Relaxed structures: P-3m1 Sc2C(0001) on Fd-3m LaPt2(111)

3 cells of Sc2C(0001) on 1 of LaPt2(111), with [01-10] along [10-1]; the film is strained by −4.1% and −4.1% in the plane and +0.7% along its normal. The learned potential PET-MAD placed the film on the substrate, for up to three pairs of terminations. DFT then relaxed up to 6 Å on each side of the interface, with the rest of the substrate held and the rest of the film rigid, and the same atoms of each slab alone.

The interface (9 C, 6 La, 12 Pt and 18 Sc atoms), relaxed in r2SCAN+rVV10:
45
Lattice="5.516 0 0 -2.758 4.777 0 0 0 43.2" pbc="T T F"
La -0.005 3.196 7.274
Pt 1.378 0.788 8.78
Pt 4.158 0.794 8.788
Pt 2.763 3.201 8.785
La 0.001 3.188 10.55
Pt 2.758 1.591 11.045
La 5.513 0.003 11.606
Pt 2.758 0 13.292
Pt -1.379 2.389 13.292
Pt 1.379 2.389 13.292
La 0.002 0.009 15.039
Pt -0.005 3.195 15.525
La 2.751 1.609 16.074
Pt -0.045 1.614 17.774
Pt -1.344 4.032 17.774
Pt 1.399 3.951 17.771
La 2.757 1.609 19.366
Pt 0.005 0.025 20.095
Sc 1.757 0.019 22.336
Sc -0.865 1.588 22.335
Sc 1.846 3.31 22.333
C 2.751 1.64 23.51
C -0.006 3.231 23.547
C -0.007 0.048 23.694
Sc 3.644 0.056 24.849
Sc 0.933 1.66 24.849
Sc -1.838 3.206 24.848
Sc 0.007 0.009 27.895
Sc 2.765 1.602 27.895
Sc 0.007 3.194 27.895
C 3.684 0.009 29.157
C 0.926 1.601 29.157
C -1.833 3.193 29.157
Sc 1.845 0.011 30.417
Sc -0.914 1.603 30.417
Sc 1.845 3.196 30.417
Sc 2.781 1.571 33.462
Sc 0.024 3.163 33.462
Sc -2.734 4.755 33.462
C 0.941 1.57 34.747
C -1.817 3.162 34.747
C 0.941 4.754 34.747
Sc -0.897 1.573 35.978
Sc 1.861 3.165 35.978
Sc -0.897 4.757 35.978

The strained slab of P-3m1 Sc2C(0001) alone (9 C and 18 Sc atoms), relaxed in r2SCAN+rVV10:
27
Lattice="5.516 0 0 -2.758 4.777 0 0 0 26.88" pbc="T T F"
Sc 1.677 0.425 6.639
Sc -1.081 2.018 6.639
Sc 1.677 3.61 6.639
C -0.163 0.425 7.817
C 2.595 2.018 7.817
C -0.163 3.61 7.817
Sc 3.515 0.429 9.141
Sc 0.757 2.021 9.141
Sc -2.001 3.614 9.141
Sc -0.217 0.447 12.153
Sc 2.541 2.039 12.153
Sc -0.217 3.631 12.153
C 3.459 0.446 13.415
C 0.701 2.038 13.415
C -2.057 3.631 13.415
Sc 1.62 0.448 14.676
Sc -1.138 2.041 14.676
Sc 1.62 3.633 14.676
Sc -0.201 0.416 17.72
Sc 2.557 2.008 17.72
Sc -0.201 3.6 17.72
C 3.475 0.415 19.006
C 0.717 2.007 19.006
C -2.041 3.6 19.006
Sc 1.637 0.418 20.236
Sc -1.121 2.01 20.236
Sc 1.637 3.603 20.236

The interface (9 C, 6 La, 12 Pt and 18 Sc atoms), relaxed in r2SCAN+rVV10:
45
Lattice="5.516 0 0 -2.758 4.777 0 0 0 40.96" pbc="T T F"
Pt 1.356 0.787 6.714
Pt 4.162 0.788 6.712
Pt 2.757 3.219 6.717
La -0.003 3.188 7.76
Pt 2.757 1.59 8.893
La 5.512 0.001 9.375
Pt 2.758 0 11.088
Pt -1.379 2.389 11.088
Pt 1.379 2.389 11.088
La 0 0 12.776
Pt -0.002 3.187 13.312
La 2.754 1.595 13.871
Pt 0.003 1.561 15.56
Pt -1.4 3.992 15.563
Pt 1.408 3.988 15.563
La 2.764 1.587 17.205
La -0.005 3.181 18.023
Pt 0.007 0.016 18.5
Sc 1.785 0.077 20.78
Sc 4.611 1.496 20.785
Sc 1.966 3.236 20.779
C 0.03 3.196 21.874
C 2.787 1.603 22.037
C 0.03 0.011 22.137
Sc 0.952 1.633 23.292
Sc -1.783 3.179 23.292
Sc 0.922 4.773 23.292
Sc 2.763 1.586 26.324
Sc 0.005 3.178 26.324
Sc -2.753 4.77 26.324
C 0.923 1.585 27.586
C 3.681 3.178 27.586
C 0.923 4.77 27.586
Sc -0.916 1.587 28.846
Sc 1.842 3.18 28.846
Sc -0.916 4.772 28.846
Sc 2.779 1.555 31.89
Sc 0.021 3.147 31.89
Sc 2.779 4.739 31.89
C 0.938 1.554 33.176
C 3.696 3.146 33.176
C 0.938 4.739 33.176
Sc -0.899 1.557 34.407
Sc 1.859 3.149 34.407
Sc -0.899 4.742 34.407
